Relaxed surfaces of PbF3 (P42/m)

Miller indices refer to the conventional cell with roughly a = 5.2 Å, c = 8.9 Å. A slab's termination, or an adsorbate's site, needn't be the most stable one. Unless it was free, the lattice is the bulk crystal's, which may come from another functional.

A (102) slab (36 F and 12 Pb atoms), relaxed in r2SCAN+rVV10:
48
Lattice="5.2411 0 0 0 13.848 0 0 0 25.0145" pbc="T T F"
F 1.54 0.906 7.748
F 0.685 9.95 7.838
F 3.37 7.894 7.936
F 4.111 2.809 8.165
F 0.553 6.87 8.704
F 4.626 13.748 9.041
Pb 0.334 1.819 9.13
Pb 4.867 8.758 9.068
Pb 2.595 12.607 9.191
F 1.394 3.616 9.274
Pb 2.574 5.765 9.253
F 3.688 10.428 9.56
F 1.835 0.791 10.323
F 3.748 7.601 10.506
F 1.086 8.911 10.532
F 0.988 11.697 10.698
F 4.149 4.656 10.777
F 4.582 1.933 10.96
F 1.378 6.133 11.416
F 3.593 12.763 11.531
F 1.336 3.389 12.051
F 4.391 9.969 12.241
Pb 2.781 1.417 12.528
Pb 0 4.903 12.507
Pb 2.46 8.388 12.486
Pb 0 11.827 12.507
F 0.85 13.684 12.773
F 3.905 6.416 12.963
F 1.648 10.891 13.483
F 3.864 3.673 13.599
F 0.659 7.873 14.054
F 1.093 5.149 14.237
F 4.253 11.957 14.317
F 4.155 0.894 14.483
F 1.493 2.205 14.508
F 3.406 9.015 14.692
F 1.553 13.226 15.454
F 3.848 6.19 15.74
Pb 2.668 4.041 15.762
Pb 2.646 11.046 15.823
Pb 0.375 1.047 15.946
Pb 4.907 7.987 15.884
F 0.615 9.906 15.973
F 4.688 2.936 16.311
F 1.13 6.997 16.85
F 1.871 1.912 17.078
F 4.556 13.703 17.176
F 3.701 8.899 17.267

A (112) slab (48 F and 16 Pb atoms), relaxed in r2SCAN+rVV10 with the first 26 atoms held:
64
Lattice="7.4121 0 0 0 11.6973 0 0 0 27.0882" pbc="T T F"
F 0.283 10.636 11.277
F 5.924 1.047 11.447
F 3.424 10.173 11.842
F 5.775 8.324 11.901
Pb 0 2.304 12.111
Pb 3.706 8.153 12.111
F 1.637 7.981 12.32
F 3.989 6.132 12.379
F 1.488 3.56 12.775
F 7.13 5.669 12.944
F 5.924 3.202 13.212
F 3.436 1.267 13.377
Pb 3.706 4.054 13.544
Pb 0 9.903 13.544
F 0.27 0.993 13.712
F 5.194 10.754 13.876
F 3.989 8.287 14.144
F 2.218 10.396 14.314
F 7.13 7.824 14.709
F 2.069 5.975 14.768
Pb 0 5.804 14.978
Pb 3.706 11.653 14.978
F 0.283 3.784 15.246
F 5.343 5.633 15.187
F 5.194 1.212 15.642
F 3.424 3.321 15.811
F 7.292 10.604 7.234
F 3.221 5.285 7.595
Pb 0.105 3.221 8.28
F 5.147 3.163 8.547
F 7.212 1.155 8.934
F 2.362 2.888 8.932
Pb 0.034 10.694 9.217
F 2.097 11.036 9.184
Pb 3.719 4.506 9.37
F 0.154 8.597 9.376
F 5.387 10.727 9.573
F 5.407 5.687 9.737
F 3.429 7.793 10.15
F 1.986 5.352 10.203
F 7.179 3.657 10.478
Pb 3.697 0.468 10.599
Pb 0.017 6.732 10.796
F 1.482 1.353 11.061
F 4.006 3.441 11.136
F 2.224 0.906 16.027
F 7.112 10.516 15.952
Pb 3.689 7.224 16.293
Pb 0.009 1.791 16.489
F 3.939 10.3 16.61
F 0.277 6.164 16.938
F 1.72 8.605 16.885
F 5.711 8.269 17.351
F 5.731 3.23 17.515
F 3.552 5.359 17.712
Pb 7.399 9.451 17.719
F 1.609 2.92 17.904
Pb 3.672 3.262 17.871
F 3.906 1.104 18.154
F 1.344 11.069 18.156
F 5.971 10.794 18.541
Pb 3.601 10.736 18.808
F 0.485 8.672 19.493
F 3.826 3.353 19.854

A (001) slab (48 F and 16 Pb atoms), relaxed in r2SCAN+rVV10 with the first 34 atoms held:
64
Lattice="7.4121 0 0 0 7.4121 0 0 0 32.5184" pbc="T T F"
Pb 3.706 0 11.735
Pb 0 3.706 11.735
F 7.13 1.488 12.604
F 3.989 2.218 12.604
F 3.424 5.194 12.604
F 0.283 5.924 12.604
Pb 0 0 13.997
F 2.069 0.27 13.997
F 1.637 3.436 13.997
Pb 3.706 3.706 13.997
F 5.775 3.976 13.997
F 5.343 7.142 13.997
F 7.13 1.488 15.39
F 3.989 2.218 15.39
F 3.424 5.194 15.39
F 0.283 5.924 15.39
Pb 3.706 0 16.259
Pb 0 3.706 16.259
F 1.488 0.283 17.129
F 2.218 3.424 17.129
F 5.194 3.989 17.129
F 5.924 7.13 17.129
Pb 0 0 18.522
F 3.976 1.637 18.522
F 7.142 2.069 18.522
Pb 3.706 3.706 18.522
F 0.27 5.343 18.522
F 3.436 5.775 18.522
F 1.488 0.283 19.914
F 2.218 3.424 19.914
F 5.194 3.989 19.914
F 5.924 7.13 19.914
Pb 3.706 0 20.784
Pb 0 3.706 20.784
Pb 3.706 0 7.822
F 2.717 2.74 7.798
F 4.695 4.672 7.798
F 1.382 0.121 8.062
F 6.03 7.291 8.062
Pb 3.706 3.706 9.3
Pb 0 0 9.623
F 4.121 1.496 9.571
F 3.291 5.916 9.571
F 7.023 2.021 9.773
F 0.389 5.391 9.773
F 2.221 3.423 10.68
F 5.192 3.989 10.68
F 1.569 0.472 10.894
F 5.844 6.94 10.894
F 6.94 1.569 21.625
F 0.472 5.844 21.625
F 3.989 2.221 21.838
F 3.423 5.192 21.838
F 2.021 0.389 22.746
F 5.391 7.023 22.746
Pb 0 0 22.895
F 1.496 3.291 22.948
F 5.916 4.121 22.948
Pb 3.706 3.706 23.218
F 7.291 1.382 24.457
F 0.121 6.03 24.457
F 4.672 2.717 24.72
Pb 0 3.706 24.696
F 2.74 4.695 24.72

A (102) slab (60 F and 20 Pb atoms), relaxed in r2SCAN+rVV10 with the first 28 atoms held:
80
Lattice="5.2411 0 0 0 13.848 0 0 0 31.8643" pbc="T T F"
F 0.852 13.684 12.744
F 3.989 6.458 13.005
F 1.654 10.864 13.339
F 3.969 3.65 13.588
F 1.252 5.168 14.118
F 0.852 7.897 14.06
F 3.989 0.67 14.321
F 4.389 11.789 14.38
F 1.272 2.188 14.851
F 3.587 8.822 15.101
F 1.252 13.228 15.435
F 4.389 6.002 15.696
Pb 0 0.935 15.932
Pb 2.621 4.397 15.932
Pb 0 7.859 15.932
Pb 2.621 11.321 15.932
F 0.852 9.717 16.169
F 3.989 2.491 16.43
F 1.654 6.897 16.763
F 3.969 13.531 17.013
F 1.252 1.201 17.543
F 0.852 3.929 17.485
F 3.989 10.551 17.746
F 4.389 7.822 17.804
F 1.272 12.069 18.276
F 3.587 4.855 18.526
F 1.252 9.261 18.86
F 4.389 2.034 19.121
F 1.461 0.987 7.756
F 3.442 7.999 7.965
F 0.761 10.085 7.997
F 4.027 2.872 8.265
F 0.618 6.967 8.703
Pb 4.917 8.825 9.141
F 4.582 13.8 9.076
Pb 0.281 1.869 9.172
Pb 2.569 12.616 9.212
F 1.327 3.681 9.281
Pb 2.589 5.788 9.251
F 3.68 10.456 9.632
F 1.816 0.839 10.326
F 3.784 7.616 10.529
F 1.126 8.919 10.635
F 0.896 11.736 10.634
F 4.118 4.676 10.781
F 4.543 1.931 11.024
F 1.392 6.13 11.382
F 3.547 12.758 11.576
F 1.324 3.398 12.005
F 4.42 9.956 12.254
Pb 2.677 1.517 12.53
Pb 0.009 4.918 12.489
Pb 2.578 8.452 12.525
Pb 5.231 11.841 12.492
Pb 2.564 0.354 19.334
Pb 2.663 7.267 19.339
Pb 0.011 3.878 19.373
Pb 5.232 10.801 19.375
F 0.821 5.763 19.61
F 3.917 12.321 19.86
F 1.694 2.961 20.288
F 3.85 9.589 20.482
F 0.698 13.788 20.84
F 1.123 11.043 21.083
F 4.345 3.983 21.231
F 4.116 6.8 21.229
F 1.457 8.103 21.336
F 3.425 1.032 21.538
F 1.562 5.263 22.232
Pb 2.653 9.931 22.613
F 3.914 12.038 22.583
Pb 4.96 0.002 22.692
Pb 2.672 3.103 22.652
Pb 0.324 6.894 22.723
F 0.659 1.919 22.788
F 4.623 8.751 23.161
F 1.215 12.847 23.599
F 4.48 5.633 23.868
F 1.799 7.72 23.899
F 3.78 0.883 24.108
